Relaxed crystal structures

Ni2W(CN)8 (I4/mcm), relaxed in r2SCAN:
{"group": "I4/mcm", "cell": {"a": 10.865, "c": 12.64}, "sites": [["Ni", "8h", 0.1852, 0.6852, 0], ["W", "4a", 0, 0, 0.25], ["C", "32m", 0.0658, 0.1492, 0.3452], ["N", "32m", 0.1061, 0.2252, 0.3992]]}

CaAl2C2 (P-3m1), relaxed in HSEsol:
{"group": "P-3m1", "cell": {"a": 3.442, "c": 6.189}, "sites": [["Ca", "1a", 0, 0, 0], ["Al", "2d", "1/3", "2/3", 0.6356], ["C", "2d", "1/3", "2/3", 0.288]]}

CaMgAl4C4 (P-3m1), relaxed in r2SCAN:
{"group": "P-3m1", "cell": {"a": 3.417, "c": 12.031}, "sites": [["Ca", "1a", 0, 0, 0], ["Mg", "1b", 0, 0, 0.5], ["Al", "2d", "1/3", "2/3", 0.3321], ["Al", "2d", "1/3", "2/3", 0.8098], ["C", "2d", "1/3", "2/3", 0.1511], ["C", "2d", "1/3", "2/3", 0.6294]]}

SrAl2C2 (P-3m1), relaxed in HSEsol:
{"group": "P-3m1", "cell": {"a": 3.494, "c": 6.517}, "sites": [["Sr", "1a", 0, 0, 0], ["Al", "2d", "1/3", "2/3", 0.6277], ["C", "2d", "1/3", "2/3", 0.2998]]}

SrCa2Al6C6 (P-31m), relaxed in r2SCAN:
{"group": "P-31m", "cell": {"a": 6.031, "c": 6.373}, "sites": [["Sr", "1a", 0, 0, 0], ["Ca", "2c", "1/3", "2/3", 0], ["Al", "6k", 0.3347, 0, 0.6318], ["C", "6k", 0.3349, 0, 0.2939]]}

SrCa2Al6C6 (P-3m1), relaxed in r2SCAN:
{"group": "P-3m1", "cell": {"a": 3.48, "c": 19.082}, "sites": [["Sr", "1a", 0, 0, 0], ["Ca", "2c", 0, 0, 0.3366], ["Al", "2d", "1/3", "2/3", 0.2172], ["Al", "2d", "1/3", "2/3", 0.544], ["Al", "2d", "1/3", "2/3", 0.8709], ["C", "2d", "1/3", "2/3", 0.1044], ["C", "2d", "1/3", "2/3", 0.4312], ["C", "2d", "1/3", "2/3", 0.7579]]}

SrCa2Al6C6 (Pnma), relaxed in r2SCAN:
{"group": "Pnma", "cell": {"a": 8.428, "b": 10.348, "c": 8.906}, "sites": [["Sr", "4c", 0.2537, 0.25, 0.3271], ["Ca", "8d", 0.262, 0.5837, 0.3287], ["Al", "4c", 0.0406, 0.25, 0.6145], ["Al", "8d", 0.0438, 0.5825, 0.6096], ["Al", "4c", 0.1005, 0.25, 0.0536], ["Al", "8d", 0.1028, 0.5817, 0.0595], ["C", "4c", 0.4907, 0.25, 0.6548], ["C", "8d", 0.4904, 0.5829, 0.6549], ["C", "4c", 0.347, 0.25, 0.0319], ["C", "8d", 0.3474, 0.5823, 0.0405]]}
